Relaxed surfaces of GaN7Sc7 (Cmcm)

Miller indices refer to the conventional cell with roughly a = 3.2 Å, b = 71.1 Å, c = 3.2 Å. A slab's termination, or an adsorbate's site, needn't be the most stable one. Unless it was free, the lattice is the bulk crystal's, which may come from another functional.

A (010) slab (2 Ga, 14 N and 14 Sc atoms), relaxed in r2SCAN:
30
Lattice="3.1675 0 0 0 3.1738 0 0 0 48.3625" pbc="T T F"
Ga 0 2.38 7.45
Sc 1.584 0.793 9.612
N 0 2.38 9.565
N 1.584 0.793 11.77
Sc 0 2.38 11.825
N 0 2.38 14.038
Sc 1.584 0.793 14.067
N 1.584 0.793 16.292
Sc 0 2.38 16.312
N 0 2.38 18.547
Sc 1.584 0.793 18.559
N 1.584 0.793 20.801
Sc 0 2.38 20.808
Sc 1.584 0.793 23.057
N 0 2.38 23.054
N 1.584 0.793 25.308
Sc 0 2.38 25.306
Sc 1.584 0.793 27.555
N 0 2.38 27.562
N 1.584 0.793 29.816
Sc 0 2.38 29.804
Sc 1.584 0.793 32.051
N 0 2.38 32.071
N 1.584 0.793 34.324
Sc 0 2.38 34.295
Sc 1.584 0.793 36.538
N 0 2.38 36.592
N 1.584 0.793 38.798
Sc 0 2.38 38.751
Ga 1.584 0.793 40.912

A (171) slab (10 Ga, 70 N and 70 Sc atoms), relaxed in r2SCAN with the first 94 atoms held:
150
Lattice="4.4839 0 0 -1.1366 36.6574 0 0 0 30.3689" pbc="T T F"
Ga 0.535 3.905 11.83
N 0.526 24.511 11.755
Sc 2.768 24.504 11.754
Sc 0.53 15.235 12.018
N 2.772 15.223 12.015
Sc 0.526 26.701 12.235
N 2.768 26.713 12.238
N 0.535 5.977 12.284
Sc 2.777 6.002 12.289
Ga 1.658 1.374 12.423
N 0.53 17.425 12.498
Sc 2.772 17.432 12.499
N 0.526 28.916 12.721
Sc 2.768 28.897 12.716
N 2.777 8.124 12.755
Sc 0.535 8.175 12.766
Sc 0.53 19.629 12.981
N 2.772 19.627 12.98
N 0.535 10.34 13.24
Sc 2.777 10.366 13.246
Sc 0.526 31.09 13.197
N 2.768 31.117 13.203
N 0.53 21.829 13.463
Sc 2.772 21.827 13.462
N 2.777 12.541 13.722
Sc 0.535 12.56 13.727
N 0.526 33.333 13.688
Sc 2.768 33.281 13.677
Sc 0.53 24.024 13.944
N 2.772 24.031 13.945
Ga 2.781 3.425 14.02
N 0.535 14.744 14.205
Sc 2.777 14.756 14.208
Sc 0.526 35.455 14.154
N 2.768 35.48 14.159
N 0.53 26.233 14.428
Sc 2.772 26.221 14.425
Sc 0.539 5.522 14.479
N 2.781 5.497 14.474
Ga 3.904 0.894 14.613
N 2.777 16.946 14.688
Sc 0.535 16.952 14.689
N 0.539 7.644 14.945
Sc 0.53 28.417 14.906
N 2.772 28.436 14.911
Sc 2.781 7.695 14.956
N 0.535 19.147 15.17
Sc 2.777 19.15 15.171
Sc 0.539 9.886 15.436
N 2.781 9.86 15.43
N 0.53 30.637 15.393
Sc 2.772 30.61 15.387
Sc 0.535 21.347 15.652
N 2.777 21.349 15.653
N 0.539 12.061 15.912
Sc 2.781 12.08 15.917
Sc 0.53 32.801 15.867
N 2.772 32.853 15.878
Sc 2.777 23.544 16.134
N 0.535 23.551 16.135
Ga 0.544 2.945 16.21
N 0.53 35 16.349
Sc 2.772 34.975 16.344
Sc 0.539 14.276 16.398
N 2.781 14.264 16.395
Sc 0.535 25.741 16.615
N 2.777 25.753 16.618
N 0.544 5.017 16.664
Sc 2.786 5.042 16.669
Ga 1.667 0.414 16.803
N 0.539 16.466 16.878
Sc 2.781 16.472 16.879
Sc 0.544 7.216 17.146
N 2.786 7.164 17.135
Sc 2.777 27.937 17.096
N 0.535 27.956 17.101
Sc 0.539 18.67 17.361
N 2.781 18.668 17.36
N 0.544 9.38 17.62
Sc 2.786 9.407 17.626
Sc 0.535 30.13 17.577
N 2.777 30.157 17.583
N 0.539 20.869 17.843
Sc 2.781 20.867 17.842
Sc 0.544 11.6 18.107
N 2.786 11.581 18.102
Sc 2.777 32.321 18.057
N 0.535 32.373 18.068
Sc 0.539 23.064 18.324
N 2.781 23.071 18.325
Sc 0.535 34.495 18.533
N 2.777 34.52 18.539
N 0.544 13.784 18.585
Sc 2.786 13.796 18.588
Ga 0.551 4.899 7.645
N 0.539 6.952 8.002
Sc 2.78 7.061 8.028
N 2.779 9.108 8.412
Sc 0.537 9.175 8.457
N 0.534 11.311 8.898
Sc 2.776 11.353 8.928
Sc 0.533 13.528 9.402
N 2.776 13.507 9.379
Ga 2.772 4.451 9.655
N 0.531 15.704 9.868
Sc 2.773 15.712 9.884
Sc 0.538 6.524 10.139
N 2.781 6.53 10.115
Sc 0.53 17.903 10.366
N 2.773 17.9 10.354
N 0.535 8.657 10.572
Sc 2.777 8.679 10.605
N 0.53 20.1 10.836
Sc 2.772 20.098 10.846
N 2.776 10.857 11.041
Sc 0.535 10.859 11.063
Sc 0.529 22.294 11.323
N 2.77 22.303 11.311
N 0.533 13.043 11.522
Sc 2.775 13.045 11.54
N 0.537 25.261 18.819
Sc 2.779 25.257 18.807
Ga 2.776 36.542 18.93
Sc 0.541 16.006 19.018
N 2.783 15.991 19.03
Sc 0.536 27.446 19.285
N 2.778 27.456 19.297
N 0.54 18.195 19.504
Sc 2.782 18.202 19.495
Sc 2.777 29.642 19.764
N 0.536 29.657 19.779
Sc 0.539 20.398 19.976
N 2.781 20.394 19.986
Sc 0.535 31.823 20.216
N 2.777 31.859 20.239
N 0.538 22.592 20.469
Sc 2.781 22.592 20.458
N 0.535 34.085 20.738
Sc 2.776 34.017 20.772
Sc 0.537 24.781 20.944
Ga 0.534 36.371 20.878
N 2.779 24.786 20.956
N 0.536 26.988 21.435
Sc 2.778 26.973 21.422
Sc 0.536 29.15 21.896
N 2.778 29.162 21.91
Sc 2.777 31.347 22.367
N 0.535 31.384 22.376
Sc 0.534 33.431 22.8
N 2.777 33.432 22.781
